Relaxed structures: R-3m RbYS2(10-11) on P42/mnm SnO2(100)

2 cells of RbYS2(10-11) on 4 of SnO2(100), with [01-1-1] along [01-2]; the film is strained by +1.0% and −3.3% in the plane and +0.7% along its normal. The learned potential PET-MAD placed the film on the substrate, for up to three pairs of terminations. DFT then relaxed up to 6 Å on each side of the interface, with the rest of the substrate held and the rest of the film rigid, and the same atoms of each slab alone.

The interface (64 O, 12 Rb, 24 S, 32 Sn and 12 Y atoms), relaxed in r2SCAN+rVV10:
144
Lattice="6.4097 4.7519 0 -6.4097 4.7519 0 0 0 53.76" pbc="T T F"
O -0.001 1.725 6.739
O -3.206 6.477 6.739
O -0.001 6.477 6.739
O 3.204 6.477 6.739
Sn -1.603 2.321 7.773
Sn 1.601 2.321 7.773
Sn -1.604 7.073 7.773
Sn 1.601 7.073 7.773
O -3.205 3.425 8.633
O 0 3.425 8.633
O 3.205 3.425 8.633
O 0 8.177 8.633
O -4.809 5.725 9.29
O -1.604 5.725 9.29
O 1.601 5.725 9.29
O 4.806 5.725 9.29
Sn -0.001 0.005 10.175
Sn -3.206 4.757 10.175
Sn -0.001 4.757 10.175
Sn 3.203 4.757 10.175
O -4.809 3.822 11.083
O -1.604 3.822 11.083
O 1.601 3.822 11.083
O 4.806 3.822 11.083
O 0 1.451 11.634
O -3.205 6.203 11.634
O 0 6.203 11.634
O 3.205 6.203 11.634
Sn -1.602 2.376 12.547
Sn 1.602 2.376 12.547
Sn -1.602 7.128 12.547
Sn 1.602 7.128 12.547
O -3.205 3.299 13.471
O 0 3.3 13.471
O 3.205 3.299 13.471
O 0 8.052 13.471
O -4.807 5.676 14
O -1.602 5.676 14
O 1.602 5.675 14
O 4.807 5.676 14
Sn 0 0 14.923
Sn -3.205 4.752 14.923
Sn 0 4.752 14.923
Sn 3.205 4.752 14.923
O -4.807 3.828 15.847
O -1.602 3.828 15.847
O 1.602 3.828 15.847
O 4.807 3.828 15.847
O 0 1.452 16.376
O -3.205 6.204 16.376
O 0 6.204 16.376
O 3.205 6.204 16.376
Sn -1.602 2.376 17.299
Sn 1.602 2.376 17.299
Sn -1.602 7.128 17.299
Sn 1.602 7.128 17.299
O -3.205 3.299 18.223
O 0 3.3 18.223
O 3.205 3.299 18.223
O 0 8.052 18.223
O -4.807 5.676 18.752
O -1.602 5.676 18.752
O 1.602 5.675 18.752
O 4.807 5.676 18.752
Sn 0 0 19.675
Sn -3.205 4.752 19.675
Sn 0 4.752 19.675
Sn 3.205 4.752 19.675
O -4.81 3.833 20.576
O -1.582 3.805 20.593
O 1.593 3.825 20.629
O 4.802 3.86 20.586
O -3.265 6.219 21.141
O -0.046 6.236 21.089
O 3.242 6.201 21.086
O 0.067 1.414 21.194
Sn -1.554 2.296 22.039
Sn 1.602 7.129 21.97
Sn -1.677 7.197 22.014
Sn 1.614 2.388 22.169
O -3.132 3.295 22.812
O -0.045 8.023 22.916
O -0.01 3.279 23.09
O 3.153 3.385 23.051
O 1.627 5.612 23.269
O -1.743 5.754 23.399
O 4.918 5.675 23.619
O -4.814 5.731 23.849
Sn -0.097 4.983 24.201
Sn -3.242 4.493 24.41
Sn 3.197 4.987 24.541
Sn -0.006 9.116 24.624
O 1.695 7.983 24.924
O 4.562 3.684 25.41
O -1.568 4.323 25.46
O 1.304 4.946 25.646
Rb 0.426 2.556 26.23
S 3.811 6.421 26.56
S -5.814 4.488 27.103
Y 1.305 6.477 27.459
Y 4.445 4.006 27.714
S -1.227 6.33 28.508
S 1.902 3.995 28.637
Rb -1.305 3.276 29.201
Rb -4.327 5.683 29.494
S 2.009 7.308 30.066
S 5.208 4.961 30.191
Y 2.628 4.854 31.115
Y -0.555 7.208 31.081
S 0.054 4.722 32.041
S -3.151 7.098 32.041
Rb 0.081 1.649 32.843
Rb -3.124 4.026 32.843
S 3.314 5.707 33.645
S 0.109 8.082 33.645
Y 3.921 3.229 34.587
Y 0.716 5.605 34.587
S 1.325 3.124 35.53
S -1.88 5.5 35.53
Rb -1.853 2.428 36.332
Rb -5.058 4.804 36.332
S 4.585 4.109 37.134
S 1.38 6.485 37.134
Y 1.987 4.008 38.076
Y -1.218 6.384 38.076
S -0.609 3.903 39.019
S -3.814 6.279 39.019
Rb -0.582 0.83 39.821
Rb -3.787 3.206 39.821
S 2.651 4.887 40.623
S -0.554 7.263 40.623
Y 0.072 4.769 41.559
Y -3.117 7.158 41.566
S 0.667 2.213 42.406
S -2.557 4.599 42.412
Rb 0.706 8.611 43.441
Rb 3.818 6.262 43.456
S 0.672 5.529 44.133
S 3.95 3.172 44.201
Y 1.243 2.963 44.875
Y -1.986 5.275 44.908
S -1.159 3 45.993
S -4.387 5.444 46.017
Rb 5.499 4.773 47.028

The strained slab of R-3m RbYS2(10-11) alone (12 Rb, 24 S and 12 Y atoms), relaxed in r2SCAN+rVV10:
48
Lattice="6.4097 4.7519 0 -6.4097 4.7519 0 0 0 34.56" pbc="T T F"
Rb 0.425 2.507 6.58
S -5.75 4.271 7.614
S 3.893 6.595 7.603
Y 4.675 4.324 8.747
Y 1.492 6.76 8.723
S 1.97 4.115 9.421
S -1.161 6.511 9.493
Rb -1.179 3.425 10.19
Rb -4.298 5.772 10.153
S 5.26 5.082 11.209
S 2.075 7.449 11.207
Y 2.634 4.894 12.065
Y -0.559 7.281 12.068
S 0.067 4.788 12.997
S -3.138 7.164 12.997
Rb 0.094 1.715 13.799
Rb -3.111 4.091 13.799
S 3.327 5.772 14.601
S 0.122 8.148 14.601
Y 3.934 3.295 15.543
Y 0.729 5.671 15.543
S 1.338 3.19 16.486
S -1.867 5.566 16.486
Rb -1.84 2.494 17.288
Rb -5.045 4.87 17.288
S 4.598 4.175 18.09
S 1.393 6.551 18.09
Y 2 4.074 19.032
Y -1.205 6.449 19.032
S -0.596 3.968 19.975
S -3.801 6.344 19.975
Rb -0.569 0.896 20.777
Rb -3.774 3.272 20.777
S 2.664 4.953 21.579
S -0.541 7.329 21.579
Y 3.306 2.471 22.522
Y 0.085 4.835 22.514
S 0.68 2.279 23.362
S -2.544 4.665 23.368
Rb 3.831 6.328 24.412
Rb 0.719 8.676 24.397
S 0.685 5.595 25.089
S 3.963 3.238 25.157
Y 1.256 3.029 25.831
Y -1.973 5.341 25.863
S -1.146 3.066 26.949
S -4.374 5.51 26.973
Rb 5.512 4.839 27.983
